Relaxed structures from a DFT study of these cases:
- the reaction O-H* + Ru(EtCp)2 → O-Ru(EtCp)* + EtCpH (Ru(EtCp)2 = bis(ethylcyclopentadienyl)ruthenium) at a full inhibitor layer of acetylacetone (enol) (bound by Hacac + OH* → C5H7O2* + H2O; 3.1 per nm²), less one molecule per cell, on amorphous Ta2O5 with 4.7 OH per nm²
- bis(ethylcyclopentadienyl)ruthenium adsorbed on a full inhibitor layer of acetylacetone (enol) (bound by Hacac + OH* → C5H7O2* + H2O; 3.1 per nm²), less one molecule per cell, on amorphous Ta2O5 with 4.7 OH per nm²
- the reaction [C5H7O2]* + Ru(EtCp)2 → EtCp* + [C5H7O2]Ru(EtCp)* (Ru(EtCp)2 = bis(ethylcyclopentadienyl)ruthenium) at a full inhibitor layer of acetylacetone (enol) (bound by Hacac + OH* → C5H7O2* + H2O; 3.1 per nm²), less one molecule per cell, on amorphous Ta2O5 with 4.7 OH per nm²
- the reaction O-H* + Ru(EtCp)2 → O-Ru(EtCp)* + EtCpH (Ru(EtCp)2 = bis(ethylcyclopentadienyl)ruthenium) at a full inhibitor layer of acetylacetone (enol) (bound by Hacac + OH* → C5H7O2* + H2O; 3.1 per nm²) on amorphous Ta2O5 with 4.7 OH per nm²
- the reaction [C5H7O2]* + Ru(EtCp)2 → EtCp* + [C5H7O2]Ru(EtCp)* (Ru(EtCp)2 = bis(ethylcyclopentadienyl)ruthenium) at a full inhibitor layer of acetylacetone (enol) (bound by Hacac + OH* → C5H7O2* + H2O; 3.1 per nm²) on amorphous Ta2O5 with 4.7 OH per nm²
- bis(ethylcyclopentadienyl)ruthenium adsorbed on a full inhibitor layer of acetylacetone (enol) (bound by Hacac + OH* → C5H7O2* + H2O; 3.1 per nm²) on amorphous Ta2O5 with 4.7 OH per nm²

They can include metastable forms and reference structures, such as a clean host or a free molecule. Learned potentials proposed many of the starting structures, and made any amorphous part.

A slab (C34H54O70RuTa24), relaxed in r2SCAN+rVV10 with the first 49 atoms held:
183
Lattice="11.1278 0 0 -0.443 11.4116 0 0 0 32.5" pbc="T T F"
H 3.724 9.519 6
H 2.882 7.387 6.176
O 2.842 9.295 6.318
O 2.924 6.495 6.567
H 0.595 9.244 6.573
H 1.854 0.684 7.546
O 0.745 9.534 7.479
H 6.773 5.905 7.679
O 9.882 7.999 7.74
O 7.698 6.181 7.752
O 4.599 10.291 7.785
O 2.536 0.328 8.125
O 4.84 5.154 8.054
Ta 2.679 9.712 8.248
Ta 3.183 6.081 8.387
O 7.596 0.341 8.471
O 9.711 10.951 8.577
H 5.228 4.593 8.747
O 1.61 5.16 8.701
O 10.525 2.332 8.774
O 10.202 5.142 8.752
Ta 9.133 6.652 8.841
O 3.209 7.957 8.753
Ta 5.841 0.005 9.033
O 1.934 2.64 8.963
Ta 10.502 9.309 9.037
O 4.866 1.625 9.154
Ta 9.224 1.087 9.33
Ta 0.371 3.85 9.551
O 7.918 2.576 9.663
O 1.227 9.525 9.707
Ta 3.028 1.444 9.814
O 8.508 8.423 9.819
O 3.427 10.754 9.916
O -0.254 7.551 10.129
O 3.652 5.793 10.381
O 8.093 5.995 10.474
O 5.946 4.169 10.618
O 5.814 10.594 10.649
Ta 7.89 4.029 10.814
O 9.86 3.814 10.904
O 9.649 0.663 11.041
O 5.704 8.032 10.97
O 10.435 9.963 11.014
O 1.763 1.004 11.234
O 3.557 2.826 11.165
O 1.224 3.877 11.188
Ta 7.494 7.897 11.373
O 2.809 8.551 11.393
Ta 4.341 4.616 11.55
Ta 0.814 8.447 11.562
Ta 4.323 9.602 11.64
Ta 0.237 0.009 12.206
O -0.063 2.027 12.544
O 7.741 9.414 12.464
O 7.988 3.506 12.566
O 1.375 6.795 12.557
Ta 1.955 2.704 12.7
O 1.004 9.984 12.702
O 3.727 11.101 12.672
O 10.323 8.045 12.793
O 5.38 5.553 12.864
Ta 10.016 3.577 12.987
O 2.942 4.593 12.975
O 9.929 5.428 12.993
O 7.717 6.849 13.039
O 4.808 8.836 13.35
O 3.622 2.255 13.583
O 1.61 0.867 13.706
O 9.75 11.051 13.689
O 0.76 3.935 13.776
Ta 1.778 5.796 14.064
Ta 9.674 6.967 14.141
Ta 8.229 10.129 14.159
O 6.856 11.402 14.245
Ta 3.424 0.475 14.301
Ta 6.536 5.866 14.32
O 9.316 3.138 14.717
O 2.993 7.072 14.781
O 6.415 4.1 15.025
O 0.172 6.485 15.004
O 8.738 8.479 14.985
O 3.087 10.035 15.009
Ta 4.224 8.533 15.139
O 8.353 5.686 15.218
O 5.036 0.82 15.434
O 5.615 6.998 15.397
O 2.403 4.409 15.661
O 5.923 9.575 15.798
H 0.156 0.348 15.87
O 2.561 1.338 16.017
Ta 8.04 3.751 15.98
Ta 6.672 0.321 16.086
O 8.295 10.901 16.168
H 10.271 1.599 16.533
O 7.485 2.014 16.495
H 1.215 8.044 16.475
H 6.422 9.13 16.527
H 1.293 9.771 16.725
C 10.731 0.637 16.769
C 2.853 4.302 16.838
O 3.73 8.546 17.115
C 9.251 11.037 17.09
C 2.967 1.755 17.155
H 4.113 5.956 17.239
C 1.354 8.809 17.243
O 9.546 4.051 17.307
H 2.404 6.316 17.322
C 3.102 3.093 17.528
O 7.019 4.71 17.535
H 0.304 0.763 17.591
C 3.148 5.566 17.577
H 3.348 11.286 17.706
C 2.697 8.699 17.894
O 7.483 8.761 17.909
O 5.862 11.244 17.87
H 0.545 8.749 17.97
C 3.262 0.7 18.179
C 9.252 10.325 18.244
H 0.534 5.565 18.341
C 9.72 4.757 18.376
H 5.615 10.442 18.378
H 3.454 3.234 18.543
H 2.319 0.298 18.564
C 7.371 5.377 18.565
C 8.327 9.284 18.634
H 0.491 3.846 18.695
H 3.183 5.43 18.657
H 6.038 6.991 18.731
C -0.012 4.793 18.893
H 3.853 1.075 19.013
C 8.701 5.455 18.994
H 10.028 10.573 18.959
H 8.171 1.094 19.191
H 6.01 2.665 19.309
H 5.393 5.441 19.308
C 6.278 6.077 19.285
C 2.809 8.718 19.262
O 5.124 9.126 19.573
H 1.887 8.653 19.83
C 7.99 1.852 19.939
H 8.922 6.002 19.897
C 6.831 2.68 20.011
H 0.022 5.036 19.954
C 4.038 8.717 20.004
C 8.487 8.841 20.072
H 9.444 8.325 20.195
H 6.565 6.36 20.295
H 7.669 8.188 20.359
H 10.94 2.101 20.621
H 8.508 9.717 20.727
H 10.194 0.547 20.918
C 8.857 2.18 21.03
H 4.113 11.372 21.065
H 4.022 2.95 21.152
C 6.971 3.529 21.156
H 2.842 1.648 21.289
C 10.212 1.585 21.263
H 3.506 7.175 21.41
C 3.944 8.177 21.418
H 6.264 4.271 21.494
H 6.345 9.992 21.492
Ru 6.918 1.477 21.812
C 3.288 2.493 21.819
C 8.22 3.22 21.783
C 5.228 0.111 21.897
H 4.925 8.151 21.886
H 2.493 3.215 22.012
H 3.287 8.811 22.018
C 5.987 10.787 22.125
C 10.686 1.643 22.708
H 8.611 3.692 22.671
H 0.516 1.132 22.825
C 5.089 1.093 22.932
H 10.82 2.674 23.044
C 3.952 2.05 23.119
C 6.6 11.3 23.307
H 9.956 1.17 23.368
H 4.319 2.925 23.664
C 6.219 0.948 23.802
H 3.199 1.583 23.766
H 7.516 10.945 23.754
H 6.405 1.539 24.687

A slab (C34H54O70RuTa24), relaxed in r2SCAN+rVV10 with the first 49 atoms held:
183
Lattice="11.1278 0 0 -0.443 11.4116 0 0 0 32.5" pbc="T T F"
H 3.724 9.519 6
H 2.882 7.387 6.176
O 2.842 9.295 6.318
O 2.924 6.495 6.567
H 0.595 9.244 6.573
H 1.854 0.684 7.546
O 0.745 9.534 7.479
H 6.773 5.905 7.679
O 9.882 7.999 7.74
O 7.698 6.181 7.752
O 4.599 10.291 7.785
O 2.536 0.328 8.125
O 4.84 5.154 8.054
Ta 2.679 9.712 8.248
Ta 3.183 6.081 8.387
O 7.596 0.341 8.471
O 9.711 10.951 8.577
H 5.228 4.593 8.747
O 1.61 5.16 8.701
O 10.525 2.332 8.774
O 10.202 5.142 8.752
Ta 9.133 6.652 8.841
O 3.209 7.957 8.753
Ta 5.841 0.005 9.033
O 1.934 2.64 8.963
Ta 10.502 9.309 9.037
O 4.866 1.625 9.154
Ta 9.224 1.087 9.33
Ta 0.371 3.85 9.551
O 7.918 2.576 9.663
O 1.227 9.525 9.707
Ta 3.028 1.444 9.814
O 8.508 8.423 9.819
O 3.427 10.754 9.916
O -0.254 7.551 10.129
O 3.652 5.793 10.381
O 8.093 5.995 10.474
O 5.946 4.169 10.618
O 5.814 10.594 10.649
Ta 7.89 4.029 10.814
O 9.86 3.814 10.904
O 9.649 0.663 11.041
O 5.704 8.032 10.97
O 10.435 9.963 11.014
O 1.763 1.004 11.234
O 3.557 2.826 11.165
O 1.224 3.877 11.188
Ta 7.494 7.897 11.373
O 2.809 8.551 11.393
Ta 4.341 4.615 11.55
Ta 0.814 8.446 11.564
Ta 4.324 9.601 11.645
Ta 0.239 0.01 12.203
O -0.063 2.028 12.542
O 7.75 9.413 12.461
O 7.984 3.506 12.565
O 1.375 6.796 12.562
Ta 1.954 2.706 12.699
O 1.005 9.984 12.701
O 3.728 11.103 12.672
O 10.324 8.047 12.798
O 5.379 5.548 12.868
Ta 10.015 3.575 12.987
O 2.941 4.594 12.974
O 9.928 5.427 12.991
O 7.716 6.849 13.037
O 4.804 8.839 13.358
O 3.623 2.261 13.584
O 1.612 0.869 13.702
O 9.754 11.06 13.69
O 0.759 3.933 13.779
Ta 1.781 5.793 14.067
Ta 9.672 6.961 14.14
Ta 8.241 10.126 14.158
O 6.846 11.371 14.249
Ta 3.425 0.48 14.299
Ta 6.534 5.87 14.323
O 9.302 3.129 14.706
O 2.99 7.072 14.785
O 6.407 4.111 15.048
O 0.168 6.473 15.008
O 8.733 8.475 14.986
O 3.081 10.04 15.01
Ta 4.214 8.538 15.149
O 8.349 5.688 15.216
O 5.04 0.824 15.43
O 5.618 7.009 15.396
O 2.412 4.412 15.67
O 5.888 9.58 15.843
H 0.19 0.286 15.873
O 2.557 1.327 16.014
Ta 8.04 3.746 15.985
Ta 6.671 0.319 16.09
O 8.292 10.891 16.17
H 10.287 1.577 16.416
O 7.499 2.008 16.495
H 1.179 7.962 16.504
H 6.388 9.138 16.57
C 10.738 0.634 16.733
H 1.266 9.699 16.657
C 2.934 4.288 16.818
C 2.978 1.739 17.149
O 3.694 8.544 17.121
C 9.248 11.056 17.089
O 9.576 4.124 17.238
H 4.335 5.83 17.194
C 1.315 8.767 17.23
H 2.665 6.343 17.269
C 3.161 3.074 17.506
C 3.338 5.535 17.534
H 0.56 5.672 17.533
H 0.286 0.815 17.564
O 7.043 4.693 17.574
H 3.337 11.265 17.707
C 2.654 8.689 17.892
O 5.858 11.277 17.882
H 0.501 8.753 17.952
O 7.472 8.818 17.976
C 9.798 5.031 18.136
C 3.244 0.678 18.173
C 9.235 10.394 18.272
C 0.104 5.266 18.44
H 5.586 10.483 18.391
H 2.288 0.277 18.526
H 3.557 3.21 18.505
C 7.431 5.473 18.506
H 0.604 4.316 18.645
H 3.362 5.411 18.615
C 8.29 9.384 18.698
C 8.785 5.734 18.756
H 6.019 7.007 18.794
H 3.814 1.04 19.027
H 9.997 10.676 18.99
H 8.14 1.133 19.108
H 0.251 5.961 19.264
C 6.366 6.11 19.322
C 2.755 8.737 19.261
H 5.53 5.423 19.437
H 9.04 6.441 19.53
H 6.199 2.9 19.595
O 5.058 9.207 19.578
H 1.828 8.678 19.821
C 8.161 1.881 19.884
C 3.969 8.815 20.021
C 7.118 2.817 20.155
C 8.386 9.05 20.171
H 6.737 6.424 20.294
H 9.348 8.574 20.387
H 7.566 8.405 20.469
C 9.203 2.103 20.833
H 8.354 9.977 20.751
H 10.134 1.556 20.894
C 7.523 3.618 21.27
H 6.08 10.237 21.337
H 0.059 4.572 21.447
C 3.86 8.409 21.478
H 3.326 7.462 21.578
C 8.815 3.174 21.703
H 6.958 4.426 21.713
H 4.61 0.639 21.807
H 9.902 5.724 21.813
Ru 7.372 1.553 21.901
H 4.848 8.333 21.927
H 3.289 9.161 22.03
C 6.094 10.964 22.134
C 10.524 4.932 22.237
C 5.519 0.522 22.379
C 9.655 3.792 22.773
H 0.011 5.368 23.027
C 7.119 11.158 23.109
H 10.292 3.023 23.22
H 8.025 10.579 23.206
H 4.457 2.858 23.34
C 5.904 1.326 23.5
H 9.01 4.166 23.574
C 7.174 0.836 23.951
C 5.075 2.406 24.121
H 6.596 3.941 24.144
H 7.74 1.218 24.786
H 4.378 1.949 24.834
C 5.882 3.485 24.832
H 5.229 4.266 25.223
H 6.444 3.073 25.672

A slab (C34H54O70RuTa24), relaxed in r2SCAN+rVV10 with the first 49 atoms held:
183
Lattice="11.1278 0 0 -0.443 11.4116 0 0 0 32.5" pbc="T T F"
H 3.724 9.519 6
H 2.882 7.387 6.176
O 2.842 9.295 6.318
O 2.924 6.495 6.567
H 0.595 9.244 6.573
H 1.854 0.684 7.546
O 0.745 9.534 7.479
H 6.773 5.905 7.679
O 9.882 7.999 7.74
O 7.698 6.181 7.752
O 4.599 10.291 7.785
O 2.536 0.328 8.125
O 4.84 5.154 8.054
Ta 2.679 9.712 8.248
Ta 3.183 6.081 8.387
O 7.596 0.341 8.471
O 9.711 10.951 8.577
H 5.228 4.593 8.747
O 1.61 5.16 8.701
O 10.525 2.332 8.774
O 10.202 5.142 8.752
Ta 9.133 6.652 8.841
O 3.209 7.957 8.753
Ta 5.841 0.005 9.033
O 1.934 2.64 8.963
Ta 10.502 9.309 9.037
O 4.866 1.625 9.154
Ta 9.224 1.087 9.33
Ta 0.371 3.85 9.551
O 7.918 2.576 9.663
O 1.227 9.525 9.707
Ta 3.028 1.444 9.814
O 8.508 8.423 9.819
O 3.427 10.754 9.916
O -0.254 7.551 10.129
O 3.652 5.793 10.381
O 8.093 5.995 10.474
O 5.946 4.169 10.618
O 5.814 10.594 10.649
Ta 7.89 4.029 10.814
O 9.86 3.814 10.904
O 9.649 0.663 11.041
O 5.704 8.032 10.97
O 10.435 9.963 11.014
O 1.763 1.004 11.234
O 3.557 2.826 11.165
O 1.224 3.877 11.188
Ta 7.494 7.897 11.373
O 2.809 8.551 11.393
Ta 4.34 4.614 11.55
Ta 0.815 8.448 11.562
Ta 4.324 9.6 11.638
Ta 0.234 0.009 12.209
O -0.065 2.027 12.543
O 7.736 9.41 12.471
O 7.984 3.514 12.568
O 1.38 6.796 12.562
Ta 1.953 2.704 12.698
O 1.004 9.983 12.701
O 3.728 11.098 12.669
O 10.327 8.044 12.793
O 5.385 5.538 12.871
Ta 10.015 3.578 12.987
O 2.943 4.594 12.975
O 9.931 5.428 12.998
O 7.722 6.847 13.038
O 4.809 8.837 13.35
O 3.62 2.255 13.582
O 1.608 0.864 13.694
O 9.746 11.045 13.689
O 0.76 3.935 13.776
Ta 1.782 5.797 14.066
Ta 9.677 6.97 14.143
O 7.306 0.012 14.245
Ta 8.221 10.133 14.167
Ta 3.422 0.472 14.294
Ta 6.543 5.863 14.321
O 9.307 3.126 14.709
O 2.997 7.075 14.787
O 0.176 6.483 15.009
O 8.742 8.479 14.987
O 3.088 10.034 15.013
O 6.416 4.111 15.065
Ta 4.228 8.536 15.14
O 8.359 5.686 15.224
O 5.033 0.827 15.43
O 5.629 7.007 15.388
O 2.409 4.403 15.661
O 5.942 9.586 15.783
H 0.223 0.276 15.938
O 2.533 1.319 15.988
Ta 8.057 3.752 15.991
Ta 6.672 0.334 16.085
O 8.293 10.901 16.175
H 10.28 1.571 16.382
O 7.497 2.019 16.51
H 6.427 9.144 16.521
H 1.232 7.913 16.618
H 1.331 9.65 16.733
C 10.727 0.649 16.756
C 2.915 4.269 16.813
C 2.928 1.719 17.136
O 3.775 8.551 17.125
C 9.239 11.065 17.101
O 9.618 4.086 17.247
H 4.348 5.783 17.183
H 2.69 6.329 17.265
C 1.399 8.731 17.324
C 3.102 3.05 17.507
C 3.346 5.508 17.528
H 0.237 0.871 17.61
O 7.089 4.675 17.606
H 3.393 11.3 17.695
H 0.625 5.579 17.767
C 2.762 8.659 17.939
O 7.493 8.793 17.926
O 5.844 11.261 17.864
C 3.191 0.644 18.143
H 0.611 8.732 18.076
C 9.842 4.881 18.244
C 9.23 10.385 18.274
H 2.247 0.148 18.389
H 5.596 10.467 18.391
H 3.473 3.18 18.514
C 0.147 5.051 18.598
H 3.373 5.383 18.609
C 7.479 5.39 18.589
H 0.636 4.077 18.671
C 8.306 9.344 18.668
C 8.835 5.538 18.922
H 6.347 7.113 18.913
H 9.992 10.657 18.996
H 3.651 1.015 19.056
H 5.501 2.397 19.115
H 5.483 5.595 19.255
C 6.433 6.109 19.35
C 2.914 8.651 19.302
H 7.775 1.142 19.541
H 0.286 5.621 19.515
O 5.199 9.217 19.588
H 8.793 2.561 19.679
H 9.094 6.168 19.76
H 2.013 8.532 19.895
C 4.165 8.686 20.012
C 5.726 2.837 20.076
C 8.412 8.952 20.125
C 8.14 1.887 20.253
H 6.698 6.211 20.401
H 7.685 8.189 20.377
H 9.427 8.611 20.353
H 3.878 4.004 20.618
H 1.502 0.69 20.732
H 2.274 2.271 20.658
H 8.232 9.835 20.743
C 6.97 2.669 20.763
H 9.776 0.64 20.934
C 4.879 3.68 20.866
H 3.313 11.135 20.854
C 1.595 1.65 21.245
H 0.611 2.119 21.25
H 3.985 6.949 21.251
C 8.95 1.216 21.355
C 4.175 8.02 21.37
C 4.17 0.07 21.789
H 5.754 10.545 21.77
H 8.314 0.546 21.936
H 5.135 8.165 21.861
Ru 5.326 1.894 21.991
H 9.378 1.946 22.046
C 6.885 3.417 21.985
C 5.599 4.042 22.048
H 3.381 8.423 22.003
C 5.032 11.162 22.283
C 3.518 0.927 22.737
C 2.123 1.47 22.663
H 7.652 3.484 22.742
H 5.235 4.67 22.848
H 1.452 0.798 23.214
H 2.095 2.426 23.195
C 5.637 0.405 23.543
C 4.435 1.129 23.82
H 6.517 0.374 24.169
H 4.247 1.739 24.691

A slab (C20H36O70Ta24), relaxed in r2SCAN+rVV10 with the first 49 atoms held:
150
Lattice="11.1278 0 0 -0.443 11.4116 0 0 0 30" pbc="T T F"
H 3.724 9.519 6
H 2.882 7.387 6.176
O 2.842 9.295 6.318
O 2.924 6.495 6.567
H 0.595 9.244 6.573
H 1.854 0.684 7.546
O 0.745 9.534 7.479
H 6.773 5.905 7.679
O 9.882 7.999 7.74
O 7.698 6.181 7.752
O 4.599 10.291 7.785
O 2.536 0.328 8.125
O 4.84 5.154 8.054
Ta 2.679 9.712 8.248
Ta 3.183 6.081 8.387
O 7.596 0.341 8.471
O 9.711 10.951 8.577
H 5.228 4.593 8.747
O 1.61 5.16 8.701
O 10.525 2.332 8.774
O 10.202 5.142 8.752
Ta 9.133 6.652 8.841
O 3.209 7.957 8.753
Ta 5.841 0.005 9.033
O 1.934 2.64 8.963
Ta 10.502 9.309 9.037
O 4.866 1.625 9.154
Ta 9.224 1.087 9.33
Ta 0.371 3.85 9.551
O 7.918 2.576 9.663
O 1.227 9.525 9.707
Ta 3.028 1.444 9.814
O 8.508 8.423 9.819
O 3.427 10.754 9.916
O -0.254 7.551 10.129
O 3.652 5.793 10.381
O 8.093 5.995 10.474
O 5.946 4.169 10.618
O 5.814 10.594 10.649
Ta 7.89 4.029 10.814
O 9.86 3.814 10.904
O 9.649 0.663 11.041
O 5.704 8.032 10.97
O 10.435 9.963 11.014
O 1.763 1.004 11.234
O 3.557 2.826 11.165
O 1.224 3.877 11.188
Ta 7.494 7.897 11.373
O 2.809 8.551 11.393
Ta 4.34 4.614 11.55
Ta 0.814 8.447 11.563
Ta 4.322 9.602 11.639
Ta 0.236 0.009 12.208
O -0.062 2.027 12.542
O 7.741 9.411 12.466
O 7.986 3.514 12.568
O 1.38 6.798 12.565
Ta 1.955 2.704 12.7
O 1.006 9.984 12.7
O 3.726 11.098 12.674
O 10.327 8.045 12.793
O 5.384 5.539 12.87
Ta 10.019 3.578 12.984
O 2.943 4.595 12.975
O 9.933 5.428 12.995
O 7.72 6.847 13.038
O 4.805 8.836 13.351
O 3.622 2.258 13.583
O 1.611 0.868 13.701
O 9.752 11.047 13.691
O 0.763 3.934 13.78
Ta 1.784 5.797 14.069
Ta 9.678 6.968 14.142
O 7.312 0.003 14.238
Ta 8.228 10.129 14.162
Ta 3.426 0.478 14.303
Ta 6.541 5.866 14.321
O 9.312 3.124 14.705
O 2.995 7.078 14.789
O 0.175 6.482 15.011
O 8.743 8.474 14.985
O 3.088 10.037 15.02
O 6.416 4.111 15.063
Ta 4.228 8.54 15.14
O 8.355 5.687 15.222
O 5.04 0.83 15.422
O 5.623 7.004 15.39
O 2.416 4.422 15.672
O 5.933 9.58 15.78
H 0.207 0.211 15.958
O 2.55 1.331 16.01
Ta 8.056 3.748 15.98
Ta 6.678 0.329 16.081
O 8.282 10.872 16.174
H 10.296 1.514 16.453
O 7.519 2.009 16.489
H 6.423 9.134 16.515
H 1.258 7.935 16.566
H 1.31 9.671 16.71
C 10.728 0.571 16.794
C 2.939 4.294 16.818
C 2.959 1.744 17.148
O 3.768 8.556 17.138
C 9.219 11 17.117
O 9.614 4.136 17.224
H 4.359 5.823 17.191
H 2.695 6.352 17.267
C 1.39 8.744 17.288
C 3.15 3.078 17.507
C 3.359 5.538 17.532
H 0.25 0.754 17.646
O 7.068 4.617 17.625
H 0.534 5.766 17.619
H 3.414 11.328 17.736
O 5.853 11.255 17.849
C 2.744 8.706 17.925
O 7.432 8.719 17.899
H 0.588 8.717 18.024
C 3.215 0.681 18.171
C 9.822 4.967 18.192
C 9.176 10.306 18.28
H 2.269 0.193 18.422
H 5.598 10.465 18.385
H 3.545 3.21 18.506
C 0.125 5.236 18.485
H 0.676 4.295 18.562
C 7.446 5.317 18.62
H 3.383 5.415 18.613
C 8.227 9.276 18.654
C 8.797 5.567 18.9
H 6.021 6.812 19.027
H 9.925 10.563 19.02
H 3.677 1.059 19.081
C 2.861 8.817 19.293
H 0.265 5.839 19.379
H 5.533 5.176 19.514
C 6.367 5.875 19.481
O 5.165 9.329 19.572
H 9.045 6.211 19.73
H 1.938 8.783 19.858
C 4.069 8.991 20.043
C 8.282 8.903 20.119
H 7.549 8.138 20.345
H 9.289 8.575 20.394
H 6.721 6.092 20.487
H 8.06 9.79 20.717
C 3.97 8.748 21.535
H 3.847 7.678 21.726
H 4.874 9.098 22.028
H 3.097 9.248 21.96

A slab (C20H36O70Ta24), relaxed in r2SCAN+rVV10 with the first 49 atoms held:
150
Lattice="11.1278 0 0 -0.443 11.4116 0 0 0 30" pbc="T T F"
H 3.724 9.519 6
H 2.882 7.387 6.176
O 2.842 9.295 6.318
O 2.924 6.495 6.567
H 0.595 9.244 6.573
H 1.854 0.684 7.546
O 0.745 9.534 7.479
H 6.773 5.905 7.679
O 9.882 7.999 7.74
O 7.698 6.181 7.752
O 4.599 10.291 7.785
O 2.536 0.328 8.125
O 4.84 5.154 8.054
Ta 2.679 9.712 8.248
Ta 3.183 6.081 8.387
O 7.596 0.341 8.471
O 9.711 10.951 8.577
H 5.228 4.593 8.747
O 1.61 5.16 8.701
O 10.525 2.332 8.774
O 10.202 5.142 8.752
Ta 9.133 6.652 8.841
O 3.209 7.957 8.753
Ta 5.841 0.005 9.033
O 1.934 2.64 8.963
Ta 10.502 9.309 9.037
O 4.866 1.625 9.154
Ta 9.224 1.087 9.33
Ta 0.371 3.85 9.551
O 7.918 2.576 9.663
O 1.227 9.525 9.707
Ta 3.028 1.444 9.814
O 8.508 8.423 9.819
O 3.427 10.754 9.916
O -0.254 7.551 10.129
O 3.652 5.793 10.381
O 8.093 5.995 10.474
O 5.946 4.169 10.618
O 5.814 10.594 10.649
Ta 7.89 4.029 10.814
O 9.86 3.814 10.904
O 9.649 0.663 11.041
O 5.704 8.032 10.97
O 10.435 9.963 11.014
O 1.763 1.004 11.234
O 3.557 2.826 11.165
O 1.224 3.877 11.188
Ta 7.494 7.897 11.373
O 2.809 8.551 11.393
Ta 4.34 4.615 11.55
Ta 0.815 8.447 11.563
Ta 4.323 9.602 11.642
Ta 0.237 0.01 12.206
O -0.063 2.028 12.54
O 7.744 9.412 12.464
O 7.985 3.512 12.567
O 1.379 6.798 12.565
Ta 1.954 2.705 12.701
O 1.006 9.985 12.7
O 3.724 11.099 12.674
O 10.327 8.047 12.795
O 5.384 5.54 12.87
Ta 10.018 3.578 12.984
O 2.942 4.595 12.975
O 9.931 5.428 12.993
O 7.719 6.848 13.038
O 4.801 8.837 13.354
O 3.621 2.259 13.585
O 1.61 0.87 13.701
O 9.754 11.053 13.692
O 0.761 3.935 13.779
Ta 1.783 5.797 14.071
Ta 9.676 6.967 14.14
Ta 8.233 10.129 14.16
O 6.864 11.401 14.24
Ta 3.424 0.479 14.302
Ta 6.538 5.868 14.323
O 9.312 3.127 14.705
O 2.991 7.077 14.792
O 0.173 6.48 15.01
O 8.74 8.474 14.984
O 3.083 10.038 15.02
O 6.413 4.113 15.063
Ta 4.222 8.542 15.146
O 8.352 5.688 15.223
O 5.039 0.831 15.421
O 5.62 7.007 15.391
O 2.413 4.42 15.672
O 5.912 9.583 15.8
H 0.172 0.231 15.935
O 2.547 1.327 16.012
Ta 8.055 3.749 15.98
Ta 6.674 0.328 16.083
O 8.277 10.868 16.176
H 10.288 1.521 16.517
O 7.52 2.008 16.481
H 1.251 7.942 16.541
H 6.408 9.137 16.532
H 1.282 9.676 16.72
C 10.723 0.561 16.804
C 2.94 4.291 16.817
C 2.96 1.742 17.149
O 3.748 8.553 17.139
C 9.213 10.989 17.121
O 9.61 4.134 17.226
H 4.353 5.828 17.186
H 2.686 6.347 17.272
C 1.37 8.738 17.278
C 3.155 3.076 17.505
C 3.357 5.536 17.532
H 0.272 0.703 17.643
O 7.065 4.615 17.626
H 0.538 5.741 17.616
H 3.383 11.308 17.733
C 2.721 8.703 17.922
O 7.411 8.716 17.905
O 5.851 11.27 17.856
H 0.564 8.689 18.009
C 3.212 0.68 18.175
C 9.818 4.963 18.196
C 9.168 10.292 18.282
H 2.26 0.216 18.45
H 5.59 10.481 18.389
H 3.555 3.208 18.502
C 0.122 5.23 18.489
H 0.667 4.288 18.587
C 7.443 5.312 18.623
H 3.388 5.41 18.613
C 8.211 9.27 18.658
C 8.793 5.563 18.904
H 6.018 6.807 19.036
H 9.919 10.543 19.021
H 3.699 1.054 19.073
C 2.833 8.821 19.289
H 0.262 5.848 19.374
H 5.527 5.169 19.511
C 6.362 5.866 19.485
O 5.135 9.342 19.575
H 9.04 6.206 19.735
H 1.908 8.79 19.852
C 4.036 9.015 20.044
C 8.26 8.902 20.125
H 7.537 8.127 20.348
H 9.269 8.594 20.413
H 6.714 6.077 20.493
H 8.015 9.789 20.714
C 3.912 8.836 21.544
H 3.536 7.839 21.786
H 3.193 9.552 21.95
H 4.879 8.993 22.016
